Relaxed structures: Fm-3m Na2O(111) on I41/a CaMoO4(112)

4 cells of Na2O(111) on 1 of CaMoO4(112), with [1-21] along [11-1]; the film is strained by +0.9% and −4.6% in the plane and +1.6% along its normal. The learned potential PET-MAD placed the film on the substrate, for up to three pairs of terminations. DFT then relaxed up to 6 Å on each side of the interface, with the rest of the substrate held and the rest of the film rigid, and the same atoms of each slab alone.

The interface (12 Ca, 12 Mo, 48 Na and 72 O atoms), relaxed in r2SCAN+rVV10:
144
Lattice="6.7466 0 0 0 7.3669 0 0 0 51.2" pbc="T T F"
O 0.285 5.673 6.534
O 3.98 5.946 7.412
O 1.812 0.419 7.624
O 4.414 1.514 7.819
Mo 3.428 0.049 8.198
Mo 0.093 5.457 8.199
Ca 6.725 1.691 8.391
Ca 3.581 3.761 8.351
O 5.882 3.93 8.378
O 1.693 5.052 8.903
O 6.147 6.93 9.001
O 2.087 2.25 9.579
O 3.428 7.096 9.971
O 6.048 2.196 10.551
O 3.881 4.05 10.644
O 6.459 5.115 11.078
Mo 2.087 1.847 11.314
Ca 2.083 5.545 11.295
Ca 5.431 7.329 11.312
Mo 5.467 3.674 11.351
O 1.089 0.394 11.542
O 3.683 1.529 12.026
O 1.447 3.289 12.132
O 4.102 5.852 12.676
O 5.434 3.356 13.089
O 1.346 5.91 13.623
O 5.854 0.327 13.733
O 1.703 1.457 14.171
Mo 0.714 0 14.425
Ca 4.087 1.842 14.425
Ca 0.714 3.683 14.425
Mo 4.087 5.525 14.425
O 3.097 4.068 14.68
O 5.693 5.198 15.118
O 3.455 6.983 15.228
O 6.113 2.169 15.762
O 0.698 7.04 16.175
O 3.357 2.226 16.709
O 1.118 4.011 16.819
O 3.714 5.141 17.257
Ca 2.724 0 17.511
Mo 6.098 1.842 17.511
Mo 2.724 3.683 17.511
Ca 6.098 5.525 17.511
O 5.108 0.384 17.766
O 0.958 1.515 18.204
O 5.465 3.299 18.314
O 1.377 5.852 18.848
O 2.709 3.356 19.261
O 5.387 5.926 19.826
O 3.139 0.321 19.914
O 5.72 1.46 20.404
Mo 4.73 0 20.637
Ca 1.381 1.878 20.606
Ca 4.733 3.679 20.617
Mo 1.352 5.544 20.592
O 0.368 4.091 20.89
O 2.953 5.18 21.294
O 0.78 7.035 21.391
O 3.395 2.118 21.985
O 4.731 6.993 22.389
O 0.689 2.262 22.932
O 5.135 4.162 23.013
O 0.966 5.28 23.509
Ca 0.095 0.142 23.555
Ca 3.267 5.473 23.582
Mo 3.406 1.802 23.747
Mo 0.002 3.762 23.678
O 2.428 0.341 24.182
O 5.031 1.478 24.347
O 2.833 3.268 24.543
O 6.575 3.59 25.374
Na 5.548 1.808 26.785
Na 2.09 3.53 26.819
Na 2.216 7.266 26.873
Na 5.63 5.285 26.952
O 4.47 7.213 27.672
O 1.1 1.688 27.797
O 1.097 5.418 27.777
O 4.45 3.547 27.857
Na 3.304 5.379 28.542
Na 6.673 7.261 28.523
Na 3.329 1.713 28.557
Na 6.708 3.516 28.595
Na 4.49 7.226 30.146
Na 1.129 1.692 30.173
Na 4.486 3.554 30.187
Na 1.114 5.408 30.157
O 3.363 1.698 30.992
O 6.741 3.55 30.996
O 3.357 5.401 30.991
O 6.722 7.234 30.984
Na 5.597 1.706 31.8
Na 2.222 3.553 31.798
Na 5.599 5.395 31.802
Na 2.225 7.231 31.807
Na 3.396 1.709 33.393
Na 0.022 3.551 33.393
Na 3.396 5.392 33.393
Na 0.022 7.234 33.393
O 5.633 1.71 34.202
O 2.259 3.551 34.202
O 5.633 5.393 34.202
O 2.259 7.235 34.202
Na 1.122 1.71 35.014
Na 4.495 3.551 35.014
Na 1.122 5.393 35.014
Na 4.495 7.235 35.014
Na 5.645 1.709 36.596
Na 2.271 3.551 36.596
Na 5.645 5.392 36.596
Na 2.271 7.234 36.596
O 1.135 1.71 37.405
O 4.508 3.551 37.405
O 1.135 5.393 37.405
O 4.508 7.235 37.405
Na 3.371 1.71 38.217
Na 6.744 3.551 38.217
Na 3.371 5.393 38.217
Na 6.744 7.235 38.217
Na 1.147 1.709 39.799
Na 4.52 3.551 39.799
Na 1.147 5.392 39.799
Na 4.52 7.234 39.799
O 3.397 1.709 40.601
O 0.024 3.551 40.601
O 3.397 5.393 40.601
O 0.024 7.235 40.601
Na 5.634 1.709 41.406
Na 2.261 3.551 41.406
Na 5.634 5.392 41.406
Na 2.261 7.234 41.406
Na 3.434 1.712 42.983
Na 0.061 3.554 42.983
Na 3.434 5.396 42.983
Na 0.061 7.238 42.983
O 5.671 1.714 43.801
O 2.298 3.556 43.801
O 5.671 5.397 43.801
O 2.298 7.239 43.801
Na 1.187 1.712 44.652
Na 4.561 3.553 44.652
Na 1.187 5.395 44.652
Na 4.561 7.237 44.652

The strained slab of Fm-3m Na2O(111) alone (48 Na and 24 O atoms), relaxed in r2SCAN+rVV10:
72
Lattice="6.7466 0 0 0 7.3669 0 0 0 30.72" pbc="T T F"
Na 5.567 1.72 6.502
Na 2.194 3.562 6.502
Na 5.568 5.403 6.503
Na 2.194 7.245 6.502
O 1.081 1.72 7.344
O 4.454 3.561 7.344
O 1.081 5.403 7.345
O 4.454 7.245 7.344
Na 3.317 1.72 8.152
Na 6.691 3.561 8.152
Na 3.318 5.403 8.153
Na 6.691 7.246 8.153
Na 1.116 1.72 9.737
Na 4.489 3.562 9.736
Na 1.115 5.403 9.736
Na 4.489 7.245 9.736
O 3.357 1.72 10.552
O 6.729 3.562 10.552
O 3.356 5.403 10.552
O 6.73 7.245 10.552
Na 5.597 1.72 11.364
Na 2.224 3.562 11.364
Na 5.597 5.404 11.364
Na 2.224 7.245 11.364
Na 3.397 1.72 12.944
Na 0.023 3.562 12.944
Na 3.397 5.403 12.944
Na 0.023 7.245 12.944
O 5.633 1.721 13.754
O 2.26 3.562 13.754
O 5.633 5.404 13.754
O 2.26 7.246 13.754
Na 1.123 1.72 14.565
Na 4.496 3.562 14.565
Na 1.123 5.404 14.565
Na 4.496 7.246 14.565
Na 5.645 1.72 16.147
Na 2.272 3.562 16.147
Na 5.645 5.403 16.147
Na 2.272 7.245 16.147
O 1.136 1.721 16.956
O 4.509 3.562 16.956
O 1.136 5.404 16.956
O 4.509 7.246 16.956
Na 3.372 1.72 17.768
Na 6.745 3.562 17.768
Na 3.372 5.404 17.768
Na 6.745 7.246 17.768
Na 1.148 1.72 19.35
Na 4.521 3.562 19.35
Na 1.148 5.403 19.35
Na 4.521 7.245 19.35
O 3.398 1.72 20.152
O 0.025 3.562 20.152
O 3.398 5.404 20.152
O 0.025 7.245 20.152
Na 5.635 1.72 20.957
Na 2.262 3.562 20.957
Na 5.635 5.403 20.957
Na 2.262 7.245 20.957
Na 3.435 1.723 22.534
Na 0.062 3.565 22.534
Na 3.435 5.407 22.534
Na 0.062 7.248 22.534
O 5.672 1.725 23.352
O 2.299 3.566 23.352
O 5.672 5.408 23.352
O 2.299 7.25 23.352
Na 1.188 1.722 24.203
Na 4.561 3.564 24.203
Na 1.188 5.406 24.203
Na 4.561 7.248 24.203
